Relaxed structures: Fd-3m ScNi2(110) on Pbcn AlTaO4(010)

2 cells of ScNi2(110) on 3 of AlTaO4(010), with [1-10] along [001]; the film is strained by −1.8% and −2.1% in the plane and +1.8% along its normal. The learned potential PET-MAD placed the film on the substrate, for up to three pairs of terminations. DFT then relaxed up to 6 Å on each side of the interface, with the rest of the substrate held and the rest of the film rigid, and the same atoms of each slab alone.

The interface (24 Al, 40 Ni, 96 O, 20 Sc and 24 Ta atoms), relaxed in r2SCAN+rVV10:
204
Lattice="0 4.7488 0 -13.3875 0 0 0 0 48" pbc="T T F"
O -10.104 2.503 7.132
O -5.641 2.503 7.132
O -1.179 2.503 7.132
O -12.207 4.622 7.131
O -7.744 4.622 7.131
O -3.282 4.622 7.131
Al -8.925 1.188 7.493
Al -4.462 1.188 7.493
Al 0 1.188 7.493
Ta -11.156 3.562 8.314
Ta -6.694 3.562 8.314
Ta -2.231 3.562 8.314
O -9.89 0.291 8.674
O -5.427 0.291 8.674
O -0.965 0.291 8.674
O -12.423 2.085 8.673
O -7.96 2.085 8.673
O -3.498 2.085 8.673
O -10.164 2.721 10.052
O -5.701 2.721 10.052
O -1.238 2.721 10.052
O -12.149 4.404 10.052
O -7.687 4.404 10.052
O -3.224 4.404 10.052
Ta -8.926 1.187 10.353
Ta -4.463 1.187 10.353
Ta -0.001 1.187 10.353
Al -11.157 3.561 11.42
Al -6.694 3.561 11.42
Al -2.232 3.561 11.42
O -10.113 0.355 11.56
O -5.65 0.355 11.56
O -1.188 0.355 11.56
O -12.198 2.018 11.558
O -7.735 2.018 11.558
O -3.273 2.018 11.558
O -10.118 2.737 12.838
O -5.655 2.737 12.838
O -1.193 2.737 12.838
O -12.195 4.386 12.838
O -7.732 4.386 12.838
O -3.27 4.386 12.838
Al -11.156 1.187 12.925
Al -6.694 1.187 12.925
Al -2.231 1.187 12.925
Ta -8.925 3.562 14.089
Ta -4.463 3.562 14.089
Ta 0 3.562 14.089
O -10.146 0.387 14.303
O -5.683 0.387 14.303
O -1.221 0.387 14.303
O -12.167 1.987 14.303
O -7.704 1.987 14.303
O -3.242 1.987 14.303
O -9.935 2.762 15.716
O -5.473 2.762 15.716
O -1.01 2.762 15.716
O -12.377 4.362 15.716
O -7.915 4.362 15.716
O -3.452 4.362 15.716
Ta -11.156 1.187 15.93
Ta -6.694 1.187 15.93
Ta -2.231 1.187 15.93
Al -8.925 3.562 17.094
Al -4.463 3.562 17.094
Al 0 3.562 17.094
O -9.964 0.363 17.181
O -5.501 0.363 17.181
O -1.039 0.363 17.181
O -12.349 2.011 17.181
O -7.886 2.011 17.181
O -3.424 2.011 17.181
O -9.964 2.737 18.467
O -5.501 2.737 18.467
O -1.039 2.737 18.467
O -12.349 4.386 18.467
O -7.886 4.386 18.467
O -3.424 4.386 18.467
Al -8.925 1.187 18.554
Al -4.463 1.187 18.554
Al 0 1.187 18.554
Ta -11.156 3.562 19.718
Ta -6.694 3.562 19.718
Ta -2.231 3.562 19.718
O -9.935 0.387 19.932
O -5.473 0.387 19.932
O -1.01 0.387 19.932
O -12.377 1.987 19.932
O -7.915 1.987 19.932
O -3.452 1.987 19.932
O -10.146 2.762 21.346
O -5.683 2.762 21.346
O -1.221 2.762 21.346
O -12.167 4.362 21.346
O -7.704 4.362 21.346
O -3.242 4.362 21.346
Ta -8.925 1.187 21.559
Ta -4.463 1.187 21.559
Ta 0 1.187 21.559
Al -11.156 3.562 22.723
Al -6.694 3.562 22.723
Al -2.231 3.562 22.723
O -10.118 0.363 22.811
O -5.655 0.363 22.811
O -1.193 0.363 22.811
O -12.195 2.011 22.811
O -7.732 2.011 22.811
O -3.27 2.011 22.811
O -10.107 2.744 24.121
O -5.66 2.734 24.09
O -1.186 2.733 24.083
O -12.19 4.389 24.09
O -7.744 4.38 24.121
O -3.276 4.39 24.083
Al -11.155 1.19 24.197
Al -6.695 1.185 24.197
Al -2.231 1.187 24.183
Ta -4.458 3.557 25.323
Ta -0.004 3.567 25.323
Ta -8.925 3.562 25.378
O -1.232 0.364 25.54
O -3.23 2.011 25.54
O -10.154 0.372 25.58
O -5.712 0.36 25.576
O -12.138 2.015 25.577
O -7.696 2.003 25.579
O -5.426 2.687 26.941
O -12.423 4.436 26.941
O -0.92 2.702 26.985
O -3.542 4.422 26.985
O -9.802 2.664 27.062
O -8.048 4.46 27.062
Ta -11.126 1.202 27.213
Ta -6.724 1.173 27.212
Ta -2.231 1.188 27.201
Al -4.521 3.545 28.249
Al -13.328 3.579 28.249
O -1.193 0.226 28.424
O -3.269 2.149 28.425
O -5.694 0.194 28.532
O -12.155 2.181 28.534
Al -8.925 3.562 28.495
O -10.31 0.126 28.563
O -7.539 2.251 28.562
Ni -7.09 0.041 29.956
Ni -10.756 2.335 29.957
Ni -3.899 2.418 30.2
Ni -0.562 4.707 30.199
Sc -6.683 2.437 30.607
Sc -11.164 4.688 30.609
Ni -8.923 3.563 31.085
Sc -4.729 0.024 31.175
Sc -13.118 2.352 31.171
Ni -8.923 1.188 31.25
Ni -2.23 1.188 31.428
Ni -2.229 3.562 31.448
Ni -10.607 2.4 32.367
Ni -7.239 4.726 32.367
Ni -4.008 2.397 32.467
Ni -0.449 4.729 32.466
Sc -9.838 0.009 33.528
Sc -8.008 2.368 33.527
Sc -3.078 0.01 33.667
Ni -12.249 1.198 33.66
Ni -5.597 1.18 33.661
Sc -1.379 2.367 33.665
Ni -12.243 3.558 33.668
Ni -5.602 3.568 33.669
Ni -7.29 0.006 34.837
Ni -10.556 2.372 34.839
Ni -0.542 0.001 34.882
Ni -3.916 2.377 34.884
Sc -11.417 0.003 36.086
Sc -4.724 0.003 36.086
Ni -8.923 1.187 36.085
Ni -2.229 1.187 36.085
Sc -13.124 2.377 36.085
Sc -6.431 2.377 36.085
Ni -8.921 3.562 36.085
Ni -2.228 3.562 36.085
Ni -7.238 0.002 37.303
Ni -0.544 0.002 37.303
Ni -10.605 2.377 37.307
Ni -3.911 2.377 37.307
Sc -9.761 0.003 38.458
Sc -3.068 0.003 38.458
Ni -12.27 1.188 38.533
Ni -5.576 1.188 38.533
Sc -8.083 2.377 38.459
Sc -1.39 2.377 38.459
Ni -12.269 3.564 38.533
Ni -5.575 3.564 38.533
Ni -7.141 0.002 39.84
Ni -0.447 0.002 39.84
Ni -10.708 2.376 39.842
Ni -4.014 2.376 39.842
Ni -8.923 1.188 40.73
Ni -2.229 1.188 40.73
Ni -8.922 3.562 40.727
Ni -2.228 3.562 40.727
Sc -11.29 0.004 40.907
Sc -4.596 0.004 40.907
Sc -13.251 2.377 40.907
Sc -6.557 2.377 40.907

The strained slab of Fd-3m ScNi2(110) alone (40 Ni and 20 Sc atoms), relaxed in r2SCAN+rVV10:
60
Lattice="0 4.7488 0 -13.3875 0 0 0 0 24" pbc="T T F"
Ni -7.072 0.003 6.599
Ni -0.378 0.003 6.599
Ni -10.773 2.377 6.599
Ni -4.079 2.377 6.599
Sc -13.203 2.377 7.548
Sc -6.509 2.377 7.548
Sc -11.336 0.003 7.55
Sc -4.642 0.003 7.55
Ni -8.922 1.19 7.719
Ni -2.228 1.19 7.719
Ni -8.922 3.564 7.719
Ni -2.228 3.564 7.719
Ni -7.255 0.003 8.903
Ni -0.561 0.003 8.903
Ni -10.589 2.377 8.904
Ni -3.895 2.377 8.904
Sc -9.786 0.003 10.109
Sc -3.093 0.003 10.109
Ni -12.269 1.19 10.101
Ni -5.575 1.19 10.101
Sc -8.058 2.377 10.108
Sc -1.364 2.377 10.108
Ni -12.269 3.565 10.101
Ni -5.575 3.565 10.101
Ni -7.239 0.003 11.332
Ni -0.545 0.003 11.332
Ni -10.606 2.377 11.334
Ni -3.912 2.377 11.334
Sc -11.417 0.004 12.559
Sc -4.723 0.004 12.559
Ni -8.922 1.188 12.559
Ni -2.229 1.188 12.559
Sc -13.124 2.378 12.559
Sc -6.43 2.378 12.559
Ni -8.921 3.563 12.558
Ni -2.227 3.563 12.558
Ni -7.237 0.003 13.777
Ni -0.543 0.003 13.777
Ni -10.604 2.378 13.781
Ni -3.91 2.378 13.781
Sc -9.761 0.004 14.932
Sc -3.067 0.004 14.932
Sc -8.083 2.379 14.933
Sc -1.389 2.379 14.933
Ni -12.269 1.189 15.006
Ni -5.575 1.189 15.006
Ni -12.268 3.565 15.007
Ni -5.575 3.565 15.007
Ni -7.14 0.004 16.313
Ni -0.446 0.004 16.313
Ni -10.707 2.377 16.316
Ni -4.013 2.377 16.316
Ni -8.922 1.189 17.204
Ni -2.228 1.189 17.204
Ni -8.921 3.563 17.2
Ni -2.228 3.563 17.2
Sc -11.289 0.005 17.381
Sc -4.595 0.005 17.381
Sc -13.25 2.378 17.381
Sc -6.557 2.378 17.381

The interface (24 Al, 40 Ni, 96 O, 20 Sc and 24 Ta atoms), relaxed in r2SCAN+rVV10:
204
Lattice="0 4.7488 0 -13.3875 0 0 0 0 48" pbc="T T F"
O -10.104 2.503 6.955
O -5.641 2.503 6.955
O -1.179 2.503 6.955
O -12.207 4.622 6.955
O -7.744 4.622 6.955
O -3.282 4.622 6.955
Al -8.925 1.188 7.317
Al -4.462 1.188 7.317
Al 0 1.188 7.317
Ta -11.156 3.562 8.137
Ta -6.694 3.562 8.137
Ta -2.231 3.562 8.137
O -9.89 0.291 8.497
O -5.427 0.291 8.497
O -0.965 0.291 8.497
O -12.423 2.085 8.496
O -7.96 2.085 8.496
O -3.498 2.085 8.496
O -10.164 2.721 9.875
O -5.701 2.721 9.875
O -1.238 2.721 9.875
O -12.149 4.404 9.875
O -7.687 4.404 9.875
O -3.224 4.404 9.875
Ta -8.926 1.187 10.176
Ta -4.463 1.187 10.176
Ta -0.001 1.187 10.176
Al -11.157 3.561 11.243
Al -6.694 3.561 11.243
Al -2.232 3.561 11.243
O -10.113 0.355 11.383
O -5.65 0.355 11.383
O -1.188 0.355 11.383
O -12.198 2.018 11.381
O -7.735 2.018 11.381
O -3.273 2.018 11.381
Al -11.156 1.187 12.748
Al -6.694 1.187 12.748
Al -2.231 1.187 12.748
O -10.118 2.737 12.661
O -5.655 2.737 12.661
O -1.193 2.737 12.661
O -12.195 4.386 12.661
O -7.732 4.386 12.661
O -3.27 4.386 12.661
Ta -8.925 3.562 13.912
Ta -4.463 3.562 13.912
Ta 0 3.562 13.912
O -10.146 0.387 14.126
O -5.683 0.387 14.126
O -1.221 0.387 14.126
O -12.167 1.987 14.126
O -7.704 1.987 14.126
O -3.242 1.987 14.126
O -9.935 2.762 15.539
O -5.473 2.762 15.539
O -1.01 2.762 15.539
O -12.377 4.362 15.539
O -7.915 4.362 15.539
O -3.452 4.362 15.539
Ta -11.156 1.187 15.753
Ta -6.694 1.187 15.753
Ta -2.231 1.187 15.753
Al -8.925 3.562 16.917
Al -4.463 3.562 16.917
Al 0 3.562 16.917
O -9.964 0.363 17.004
O -5.501 0.363 17.004
O -1.039 0.363 17.004
O -12.349 2.011 17.004
O -7.886 2.011 17.004
O -3.424 2.011 17.004
O -9.964 2.737 18.29
O -5.501 2.737 18.29
O -1.039 2.737 18.29
O -12.349 4.386 18.29
O -7.886 4.386 18.29
O -3.424 4.386 18.29
Al -8.925 1.187 18.378
Al -4.463 1.187 18.378
Al 0 1.187 18.378
Ta -11.156 3.562 19.541
Ta -6.694 3.562 19.541
Ta -2.231 3.562 19.541
O -9.935 0.387 19.755
O -5.473 0.387 19.755
O -1.01 0.387 19.755
O -12.377 1.987 19.755
O -7.915 1.987 19.755
O -3.452 1.987 19.755
O -10.146 2.762 21.169
O -5.683 2.762 21.169
O -1.221 2.762 21.169
O -12.167 4.362 21.169
O -7.704 4.362 21.169
O -3.242 4.362 21.169
Ta -8.925 1.187 21.383
Ta -4.463 1.187 21.383
Ta 0 1.187 21.383
Al -11.156 3.562 22.546
Al -6.694 3.562 22.546
Al -2.231 3.562 22.546
O -10.118 0.363 22.634
O -5.655 0.363 22.634
O -1.193 0.363 22.634
O -12.195 2.011 22.634
O -7.732 2.011 22.634
O -3.27 2.011 22.634
O -5.668 2.737 23.922
O -1.187 2.735 23.902
O -12.178 4.396 23.904
O -3.282 4.374 23.907
Al -11.125 1.191 24.019
Al -6.701 1.194 24.05
Al -2.249 1.187 23.975
O -10.096 2.755 23.958
O -7.742 4.392 23.958
Ta -0.012 3.605 25.124
Ta -8.923 3.589 25.23
Ta -4.473 3.559 25.168
O -1.224 0.376 25.31
O -3.256 1.979 25.319
O -10.162 0.386 25.422
O -5.695 0.368 25.422
O -12.157 2.015 25.37
O -7.669 2.033 25.455
O -5.339 2.679 26.828
O -0.952 2.708 26.762
O -3.453 4.34 26.792
O -12.48 4.444 26.788
Ta -2.232 1.196 26.945
O -9.848 2.7 26.904
O -8.007 4.498 26.91
Ta -11.245 1.298 27.02
Ta -6.661 1.194 27.098
Al -0.111 3.618 28.081
O -10.3 0.179 28.232
O -1.23 0.263 28.169
Al -4.259 3.482 28.166
O -3.32 1.927 28.304
O -7.504 2.341 28.346
Al -8.965 3.617 28.279
O -5.598 0.159 28.413
O -12.157 2.211 28.471
Sc -6.384 3.491 29.992
Sc -4.328 1.115 30.054
Ni -1.451 4.303 30.147
Sc -10.791 0.668 30.177
Ni -8.587 2.079 30.383
Ni -1.778 1.978 30.458
Sc -12.562 2.927 30.534
Ni -8.525 4.452 30.569
Ni -3.604 3.488 31.058
Ni -0.05 0.772 31.512
Ni -6.845 0.994 31.508
Ni -10.206 3.193 31.519
Ni -5.094 2.172 32.535
Sc -2.72 0.904 32.589
Ni -5.143 4.525 32.572
Sc -1.05 3.253 32.693
Sc -9.352 0.924 32.821
Ni -11.83 2.002 32.809
Sc -7.564 3.288 32.762
Ni -11.83 4.397 32.765
Ni -3.478 3.317 33.831
Ni -0.148 0.868 33.934
Ni -6.72 0.952 33.934
Ni -10.15 3.27 33.96
Sc -4.26 0.938 35.103
Ni -1.81 2.1 35.113
Sc -12.709 3.274 35.128
Ni -8.453 4.482 35.138
Ni -1.819 4.48 35.141
Sc -11 0.897 35.208
Ni -8.451 2.109 35.158
Sc -5.944 3.31 35.176
Ni -6.8 0.915 36.362
Ni -0.106 0.915 36.362
Ni -10.156 3.29 36.363
Ni -3.462 3.29 36.363
Sc -9.335 0.915 37.611
Sc -2.642 0.915 37.611
Ni -11.825 2.101 37.59
Ni -5.131 2.101 37.59
Sc -7.622 3.29 37.612
Sc -0.929 3.29 37.612
Ni -11.825 4.476 37.592
Ni -5.131 4.476 37.592
Ni -6.792 0.915 38.785
Ni -0.099 0.915 38.785
Ni -10.164 3.289 38.784
Ni -3.47 3.289 38.784
Ni -8.478 2.101 39.971
Ni -1.785 2.101 39.971
Ni -8.479 4.476 39.968
Ni -1.785 4.476 39.968
Sc -10.889 0.915 40.171
Sc -4.196 0.915 40.171
Sc -12.763 3.288 40.172
Sc -6.069 3.288 40.172
Ni -13.35 0.912 41.096
Ni -6.656 0.912 41.096
Ni -10.305 3.289 41.097
Ni -3.611 3.289 41.097

The strained slab of Fd-3m ScNi2(110) alone (40 Ni and 20 Sc atoms), relaxed in r2SCAN+rVV10:
60
Lattice="0 4.7488 0 -13.3875 0 0 0 0 24" pbc="T T F"
Sc -10.83 0.936 6.6
Sc -4.136 0.936 6.6
Sc -12.776 3.31 6.599
Sc -6.082 3.31 6.599
Ni -8.456 2.122 6.764
Ni -1.762 2.122 6.764
Ni -8.456 4.496 6.764
Ni -1.762 4.496 6.764
Ni -13.374 0.935 7.665
Ni -6.68 0.935 7.665
Ni -10.231 3.309 7.664
Ni -3.538 3.309 7.664
Sc -9.297 0.935 9.046
Sc -2.603 0.935 9.046
Ni -11.802 2.122 8.971
Ni -5.109 2.122 8.971
Sc -7.615 3.31 9.045
Sc -0.921 3.31 9.045
Ni -11.803 4.497 8.971
Ni -5.109 4.497 8.971
Ni -6.772 0.935 10.195
Ni -0.078 0.935 10.195
Ni -10.139 3.31 10.196
Ni -3.446 3.31 10.196
Sc -10.963 0.935 11.444
Sc -4.269 0.935 11.444
Ni -8.456 2.123 11.432
Ni -1.762 2.123 11.432
Sc -12.643 3.31 11.445
Sc -5.949 3.31 11.445
Ni -8.456 4.497 11.432
Ni -1.762 4.497 11.432
Ni -6.778 0.935 12.646
Ni -0.084 0.935 12.646
Ni -10.133 3.31 12.648
Ni -3.439 3.31 12.648
Sc -9.313 0.936 13.895
Sc -2.619 0.936 13.895
Ni -11.802 2.122 13.874
Ni -5.109 2.122 13.874
Sc -7.6 3.311 13.897
Sc -0.906 3.311 13.897
Ni -11.802 4.497 13.876
Ni -5.108 4.497 13.876
Ni -6.77 0.935 15.069
Ni -0.076 0.935 15.069
Ni -10.142 3.309 15.069
Ni -3.448 3.309 15.069
Ni -8.456 2.122 16.255
Ni -1.762 2.122 16.255
Ni -8.456 4.496 16.253
Ni -1.762 4.496 16.253
Sc -10.867 0.935 16.455
Sc -4.173 0.935 16.455
Sc -12.741 3.309 16.456
Sc -6.047 3.309 16.456
Ni -13.327 0.932 17.38
Ni -6.633 0.932 17.38
Ni -10.282 3.31 17.381
Ni -3.588 3.31 17.381

The interface (24 Al, 40 Ni, 96 O, 20 Sc and 24 Ta atoms), relaxed in r2SCAN+rVV10:
204
Lattice="0 4.7488 0 -13.3875 0 0 0 0 48" pbc="T T F"
O -10.104 2.503 6.792
O -5.641 2.503 6.792
O -1.179 2.503 6.792
O -12.207 4.622 6.792
O -7.744 4.622 6.792
O -3.282 4.622 6.792
Al -8.925 1.188 7.154
Al -4.462 1.188 7.154
Al 0 1.188 7.154
Ta -11.156 3.562 7.974
Ta -6.694 3.562 7.974
Ta -2.231 3.562 7.974
O -9.89 0.291 8.334
O -5.427 0.291 8.334
O -0.965 0.291 8.334
O -12.423 2.085 8.333
O -7.96 2.085 8.333
O -3.498 2.085 8.333
O -10.164 2.721 9.712
O -5.701 2.721 9.712
O -1.238 2.721 9.712
O -12.149 4.404 9.712
O -7.687 4.404 9.712
O -3.224 4.404 9.712
Ta -8.926 1.187 10.013
Ta -4.463 1.187 10.013
Ta -0.001 1.187 10.013
Al -11.157 3.561 11.08
Al -6.694 3.561 11.08
Al -2.232 3.561 11.08
O -10.113 0.355 11.22
O -5.65 0.355 11.22
O -1.188 0.355 11.22
O -12.198 2.018 11.218
O -7.735 2.018 11.218
O -3.273 2.018 11.218
O -10.118 2.737 12.498
O -5.655 2.737 12.498
O -1.193 2.737 12.498
O -12.195 4.386 12.498
O -7.732 4.386 12.498
O -3.27 4.386 12.498
Al -11.156 1.187 12.585
Al -6.694 1.187 12.585
Al -2.231 1.187 12.585
Ta -8.925 3.562 13.749
Ta -4.463 3.562 13.749
Ta 0 3.562 13.749
O -10.146 0.387 13.963
O -5.683 0.387 13.963
O -1.221 0.387 13.963
O -12.167 1.987 13.963
O -7.704 1.987 13.963
O -3.242 1.987 13.963
O -9.935 2.762 15.376
O -5.473 2.762 15.376
O -1.01 2.762 15.376
O -12.377 4.362 15.376
O -7.915 4.362 15.376
O -3.452 4.362 15.376
Ta -11.156 1.187 15.59
Ta -6.694 1.187 15.59
Ta -2.231 1.187 15.59
O -9.964 0.363 16.841
O -5.501 0.363 16.841
O -1.039 0.363 16.841
O -12.349 2.011 16.841
O -7.886 2.011 16.841
O -3.424 2.011 16.841
Al -8.925 3.562 16.754
Al -4.463 3.562 16.754
Al 0 3.562 16.754
O -9.964 2.737 18.127
O -5.501 2.737 18.127
O -1.039 2.737 18.127
O -12.349 4.386 18.127
O -7.886 4.386 18.127
O -3.424 4.386 18.127
Al -8.925 1.187 18.215
Al -4.463 1.187 18.215
Al 0 1.187 18.215
Ta -11.156 3.562 19.378
Ta -6.694 3.562 19.378
Ta -2.231 3.562 19.378
O -9.935 0.387 19.592
O -5.473 0.387 19.592
O -1.01 0.387 19.592
O -12.377 1.987 19.592
O -7.915 1.987 19.592
O -3.452 1.987 19.592
O -10.146 2.762 21.006
O -5.683 2.762 21.006
O -1.221 2.762 21.006
O -12.167 4.362 21.006
O -7.704 4.362 21.006
O -3.242 4.362 21.006
Ta -8.925 1.187 21.22
Ta -4.463 1.187 21.22
Ta 0 1.187 21.22
Al -11.156 3.562 22.383
Al -6.694 3.562 22.383
Al -2.231 3.562 22.383
O -10.118 0.363 22.471
O -5.655 0.363 22.471
O -1.193 0.363 22.471
O -12.195 2.011 22.471
O -7.732 2.011 22.471
O -3.27 2.011 22.471
O -3.276 4.381 23.747
Al -11.139 1.19 23.842
Al -2.236 1.188 23.831
O -5.658 2.731 23.759
O -1.19 2.734 23.752
O -10.107 2.753 23.783
O -12.192 4.389 23.753
O -7.742 4.38 23.784
Al -6.704 1.185 23.868
Ta -4.469 3.567 24.994
Ta -0.012 3.594 24.99
Ta -8.911 3.548 25.057
O -10.144 0.403 25.239
O -5.691 0.358 25.231
O -1.247 0.364 25.195
O -12.175 1.995 25.201
O -3.237 1.988 25.195
O -7.686 1.999 25.26
O -5.393 2.67 26.616
O -12.421 4.397 26.609
O -0.933 2.689 26.665
O -9.92 2.77 26.709
O -7.978 4.436 26.701
O -3.53 4.372 26.684
Ta -11.182 1.243 26.807
Ta -2.251 1.211 26.835
Ta -6.669 1.149 26.909
O -1.198 0.204 27.962
O -7.774 2.236 27.97
Al -4.449 3.451 27.97
Al -13.373 3.586 27.978
O -10.181 0.275 28.108
Al -8.948 3.643 28.126
O -3.344 2.012 28.198
O -12.135 2.137 28.278
O -5.602 0.086 28.407
Ni -6.839 1.363 29.382
Ni -0.057 0.925 29.46
Sc -10.859 1.018 29.953
Sc -4.169 1.315 30.02
Sc -6.183 3.701 30.369
Ni -8.665 2.385 30.537
Ni -8.588 4.709 30.527
Ni -1.773 2.4 30.579
Ni -1.863 4.71 30.64
Sc -12.701 3.413 30.751
Ni -3.705 3.549 31.493
Ni -6.968 1.211 31.729
Ni -10.315 3.54 31.654
Ni -0.202 1.115 31.788
Sc -9.555 1.173 32.836
Sc -2.877 1.158 32.783
Ni -5.277 2.353 32.865
Sc -7.766 3.539 32.927
Ni -5.299 4.73 32.852
Ni -11.964 2.328 33.009
Sc -1.161 3.528 32.977
Ni -11.959 4.717 32.982
Ni -6.946 1.165 34.135
Ni -10.267 3.537 34.137
Ni -3.616 3.546 34.09
Ni -0.277 1.154 34.158
Sc -11.117 1.163 35.363
Sc -4.423 1.163 35.363
Ni -8.622 2.347 35.362
Ni -1.929 2.347 35.362
Sc -12.823 3.537 35.363
Sc -6.13 3.537 35.363
Ni -8.621 4.722 35.362
Ni -1.927 4.722 35.362
Ni -6.928 1.162 36.545
Ni -0.234 1.162 36.545
Ni -10.291 3.537 36.598
Ni -3.597 3.537 36.598
Sc -9.486 1.162 37.794
Sc -2.792 1.162 37.794
Ni -11.963 2.348 37.808
Ni -5.27 2.348 37.808
Sc -7.773 3.537 37.77
Sc -1.079 3.537 37.77
Ni -11.964 4.723 37.808
Ni -5.27 4.723 37.808
Ni -6.943 1.162 38.95
Ni -0.25 1.162 38.95
Ni -10.397 3.537 39.129
Ni -3.703 3.537 39.129
Ni -8.62 2.356 40.088
Ni -1.926 2.356 40.088
Ni -8.621 4.717 40.085
Ni -1.927 4.717 40.085
Sc -11.025 1.162 40.305
Sc -4.331 1.162 40.305
Sc -12.941 3.535 40.32
Sc -6.248 3.535 40.32
Ni -6.8 1.159 41.234
Ni -0.106 1.159 41.234

The strained slab of Fd-3m ScNi2(110) alone (40 Ni and 20 Sc atoms), relaxed in r2SCAN+rVV10:
60
Lattice="0 4.7488 0 -13.3875 0 0 0 0 25.6" pbc="T T F"
Ni -6.772 1.151 6.908
Ni -0.078 1.151 6.908
Sc -11.012 1.151 7.83
Sc -4.318 1.151 7.83
Sc -12.916 3.525 7.858
Sc -6.223 3.525 7.857
Ni -8.604 2.345 8.066
Ni -1.911 2.344 8.066
Ni -8.604 4.706 8.066
Ni -1.91 4.706 8.066
Ni -10.375 3.525 9.027
Ni -3.681 3.525 9.026
Ni -6.934 1.151 9.183
Ni -0.24 1.151 9.183
Ni -11.954 2.339 10.342
Ni -5.261 2.339 10.342
Ni -11.954 4.712 10.342
Ni -5.261 4.712 10.342
Sc -9.481 1.151 10.363
Sc -2.787 1.151 10.363
Sc -7.759 3.525 10.401
Sc -1.066 3.525 10.401
Ni -6.921 1.151 11.585
Ni -0.227 1.151 11.585
Ni -10.284 3.525 11.56
Ni -3.59 3.525 11.56
Sc -11.103 1.152 12.81
Sc -4.409 1.152 12.81
Ni -8.608 2.336 12.809
Ni -1.915 2.336 12.809
Sc -12.81 3.526 12.809
Sc -6.116 3.526 12.809
Ni -8.607 4.711 12.809
Ni -1.913 4.711 12.809
Ni -6.914 1.151 13.991
Ni -0.22 1.151 13.991
Ni -10.277 3.526 14.045
Ni -3.584 3.526 14.045
Sc -9.472 1.151 15.24
Sc -2.778 1.151 15.24
Sc -7.759 3.527 15.217
Sc -1.065 3.527 15.217
Ni -11.95 2.337 15.254
Ni -5.256 2.337 15.254
Ni -11.95 4.712 15.255
Ni -5.256 4.712 15.255
Ni -6.93 1.151 16.397
Ni -0.236 1.151 16.397
Ni -10.383 3.526 16.575
Ni -3.689 3.526 16.575
Ni -8.606 2.346 17.534
Ni -1.912 2.346 17.534
Ni -8.607 4.706 17.532
Ni -1.914 4.706 17.532
Sc -11.011 1.151 17.752
Sc -4.318 1.151 17.752
Sc -12.928 3.525 17.767
Sc -6.234 3.525 17.767
Ni -6.786 1.149 18.681
Ni -0.092 1.149 18.681
